Relaxed structures: P42/mnm RuIn3(100) on P42/nmc HfO2(001)

1 cell of RuIn3(100) on 4 of HfO2(001), with [001] along [100]; the film is strained by +1.7% and −2.1% in the plane and +0.2% along its normal. The learned potential PET-MAD placed the film on the substrate, for up to three pairs of terminations. DFT then relaxed up to 6 Å on each side of the interface, with the rest of the substrate held and the rest of the film rigid, and the same atoms of each slab alone.

The interface (28 Hf, 42 In, 56 O and 14 Ru atoms), relaxed in r2SCAN+rVV10:
140
Lattice="7.1284 0 0 0 7.1284 0 0 0 57.6" pbc="T T F"
O 1.755 0.008 7.175
O 5.319 0.008 7.175
O 1.755 3.572 7.175
O 5.319 3.572 7.175
Hf 1.76 1.789 8.119
Hf 5.324 1.789 8.119
Hf 1.76 5.354 8.119
Hf 5.324 5.354 8.119
O 3.543 1.791 9.052
O 7.107 1.791 9.052
O 3.543 5.355 9.052
O 7.107 5.355 9.052
O 1.761 0.007 9.784
O 5.325 0.007 9.784
O 1.761 3.571 9.784
O 5.325 3.571 9.784
Hf 3.541 0.001 10.757
Hf 7.105 0.001 10.757
Hf 3.541 3.565 10.757
Hf 7.105 3.565 10.757
O 3.56 1.783 11.755
O 7.124 1.783 11.755
O 3.56 5.347 11.755
O 7.124 5.347 11.755
O 1.784 0 12.353
O 5.348 0 12.353
O 1.784 3.564 12.353
O 5.348 3.564 12.353
Hf 1.782 1.782 13.367
Hf 5.346 1.782 13.367
Hf 1.782 5.346 13.367
Hf 5.346 5.346 13.367
O 0 1.782 14.405
O 3.564 1.782 14.405
O 0 5.346 14.405
O 3.564 5.346 14.405
O 1.782 0 14.905
O 5.346 0 14.905
O 1.782 3.564 14.905
O 5.346 3.564 14.905
Hf 0 0 15.943
Hf 3.564 0 15.943
Hf 0 3.564 15.943
Hf 3.564 3.564 15.943
O 0 1.782 16.981
O 3.564 1.782 16.981
O 0 5.346 16.981
O 3.564 5.346 16.981
O 1.782 0 17.481
O 5.346 0 17.481
O 1.782 3.564 17.481
O 5.346 3.564 17.481
Hf 1.782 1.782 18.519
Hf 5.346 1.782 18.519
Hf 1.782 5.346 18.519
Hf 5.346 5.346 18.519
O 3.577 1.713 19.528
O 7.123 1.81 19.535
O 0.005 5.287 19.501
O 3.552 5.382 19.557
O 1.744 0.028 20.134
O 1.795 3.537 20.107
O 5.282 3.598 20.125
O 5.345 7.086 20.127
Hf 3.57 0.027 21.126
Hf 7.119 0.067 21.112
Hf 7.124 3.588 21.051
Hf 3.552 3.646 21.184
O 6.623 1.826 22.001
O 7.012 5.385 21.992
O 3.322 1.818 22.106
O 3.176 5.41 22.125
O 1.39 3.499 22.786
O 1.392 0.137 22.909
O 5.002 3.707 22.919
O 4.986 7.094 22.932
Hf 1.216 5.364 23.644
Hf 5.314 1.835 23.671
Hf 1.745 1.856 23.842
Hf 4.763 5.404 24.041
O 7.026 1.846 24.685
O 3.556 1.983 24.702
O 2.836 5.105 24.742
O 6.71 5.315 24.709
In 3.531 3.641 26.39
Ru 5.726 5.618 26.704
In 3.894 0.34 26.796
In 0.275 0.675 26.819
In 0.588 4.105 27.888
Ru 2.217 1.937 28.036
In 4.552 4.26 28.843
In 2.118 6.588 29.228
In 5.909 6.787 29.203
In 3.839 1.834 30.3
In 0.488 2.093 30.259
Ru 2.26 4.166 30.303
Ru 5.822 0.629 31.648
In 0.373 5.505 31.643
In 4.078 5.573 31.658
In 2.242 3.077 32.726
In 5.816 3.078 32.724
In 0.398 0.58 33.801
In 4.119 0.653 33.803
Ru 5.793 5.518 33.807
Ru 2.229 1.953 35.154
In 3.965 4.145 35.162
In 0.56 4.222 35.158
In 2.251 6.644 36.243
In 5.805 6.64 36.236
In 3.937 1.947 37.319
In 0.52 2.003 37.306
Ru 2.258 4.194 37.314
Ru 5.822 0.629 38.667
In 0.373 5.505 38.662
In 4.078 5.573 38.677
In 2.242 3.077 39.745
In 5.816 3.078 39.742
In 0.398 0.58 40.82
In 4.119 0.653 40.821
Ru 5.793 5.518 40.826
Ru 2.229 1.953 42.173
In 3.965 4.145 42.18
In 0.56 4.222 42.177
In 2.251 6.644 43.261
In 5.805 6.64 43.255
In 3.937 1.947 44.337
In 0.52 2.003 44.324
Ru 2.258 4.194 44.332
Ru 5.811 0.621 45.666
In 0.414 5.563 45.689
In 4.094 5.558 45.689
In 2.258 3.084 46.706
In 5.818 3.029 46.764
Ru 5.818 5.476 47.772
In 0.325 0.552 48.038
In 4.181 0.553 48.04
Ru 2.252 2.115 49.047
In 0.518 4.171 49.19
In 3.992 4.161 49.193
In 2.247 6.974 50.379

The strained slab of P42/mnm RuIn3(100) alone (42 In and 14 Ru atoms), relaxed in r2SCAN+rVV10:
56
Lattice="7.1284 0 0 0 7.1284 0 0 0 38.4" pbc="T T F"
In 5.792 3.381 6.932
In 0.412 0.72 8.033
In 4.024 0.72 8.035
Ru 5.782 5.817 8.082
In 0.585 4.262 9.194
In 3.854 4.259 9.194
Ru 2.218 2.04 9.422
In 2.216 6.726 10.482
In 5.781 6.723 10.475
In 0.497 2.118 11.52
In 3.945 2.126 11.521
Ru 2.217 4.284 11.502
Ru 5.788 0.726 12.864
In 0.34 5.603 12.859
In 4.045 5.671 12.874
In 2.209 3.174 13.942
In 5.782 3.176 13.94
In 0.365 0.677 15.017
In 4.086 0.751 15.019
Ru 5.76 5.616 15.023
Ru 2.196 2.05 16.37
In 3.932 4.242 16.378
In 0.527 4.32 16.374
In 2.218 6.742 17.459
In 5.772 6.738 17.452
In 3.904 2.044 18.535
In 0.487 2.1 18.522
Ru 2.225 4.291 18.53
Ru 5.788 0.726 19.883
In 0.34 5.603 19.878
In 4.045 5.671 19.893
In 2.209 3.174 20.961
In 5.782 3.176 20.959
In 0.365 0.677 22.036
In 4.086 0.751 22.037
Ru 5.76 5.616 22.042
Ru 2.196 2.05 23.389
In 3.932 4.242 23.396
In 0.527 4.32 23.393
In 2.218 6.742 24.477
In 5.772 6.738 24.471
In 0.487 2.1 25.54
Ru 2.225 4.291 25.548
In 3.904 2.044 25.554
Ru 5.778 0.718 26.882
In 0.381 5.66 26.905
In 4.061 5.655 26.905
In 2.224 3.182 27.922
In 5.785 3.126 27.98
Ru 5.785 5.574 28.988
In 0.292 0.65 29.254
In 4.148 0.651 29.256
Ru 2.219 2.212 30.263
In 0.485 4.268 30.406
In 3.959 4.258 30.409
In 2.214 7.071 31.595
